Relaxed structures: Cd2Si2SbPAs2

In Cd2Si2SbPAs2, every Cd atom was replaced by Mg, Zn or Sn. Each began in the structure of Cd2Si2SbPAs2, and the atoms and the lattice relaxed within its symmetry.

Cd2Si2SbPAs2 (C2), relaxed in r2SCAN (VASP):
{"group": "C2", "cell": {"a": 12.413, "b": 5.964, "c": 5.997, "beta": 117.14}, "sites": [["As", "4c", 0.2497, 0.4931, 0.7895], ["Cd", "4c", 0.127, 0.2712, 0.3574], ["P", "2a", 0, 0.5404, 0], ["Sb", "2b", 0, 0.9641, 0.5], ["Si", "4c", 0.1274, 0.7334, 0.8943]]}

Mg2Si2SbPAs2 (C2), relaxed in PBEsol (GPAW):
{"group": "C2", "cell": {"a": 12.098, "b": 5.988, "c": 6.024, "beta": 117.99}, "sites": [["As", "4c", 0.2497, 0.9929, 0.2121], ["Mg", "4c", 0.1305, 0.2735, 0.3594], ["P", "2a", 0, 0.5345, 0], ["Sb", "2b", 0, 0.9666, 0.5], ["Si", "4c", 0.1265, 0.733, 0.8926]]}

Sn2Si2SbPAs2 (C2), unstable to distortion according to a learned potential, relaxed in PBEsol (GPAW):
{"group": "C2", "cell": {"a": 10.067, "b": 6.899, "c": 6.943, "beta": 127.81}, "sites": [["As", "4c", 0.2475, 0.9843, 0.1886], ["P", "2a", 0, 0.554, 0], ["Sb", "2b", 0, 0.935, 0.5], ["Si", "4c", 0.1311, 0.7317, 0.8933], ["Sn", "4c", 0.1353, 0.2895, 0.3628]]}

Mg2Si2SbPAs2 (C2), held on the lattice of Cd2Si2SbPAs2, relaxed in r2SCAN (VASP):
{"group": "C2", "cell": {"a": 12.413, "b": 5.964, "c": 5.996, "beta": 117.13}, "sites": [["As", "4c", 0.2499, 0.9931, 0.2123], ["Mg", "4c", 0.1298, 0.2729, 0.3584], ["P", "2a", 0, 0.5354, 0], ["Sb", "2b", 0, 0.9675, 0.5], ["Si", "4c", 0.1269, 0.7325, 0.8937]]}

Mg2Si2SbPAs2 (C2), held on the lattice of Cd2Si2SbPAs2, relaxed in PBEsol (GPAW):
{"group": "C2", "cell": {"a": 12.412, "b": 5.914, "c": 5.935, "beta": 116.93}, "sites": [["As", "4c", 0.2499, 0.4922, 0.7864], ["Mg", "4c", 0.1299, 0.2731, 0.3573], ["P", "2a", 0, 0.535, 0], ["Sb", "2b", 0, 0.9687, 0.5], ["Si", "4c", 0.1265, 0.7329, 0.8923]]}
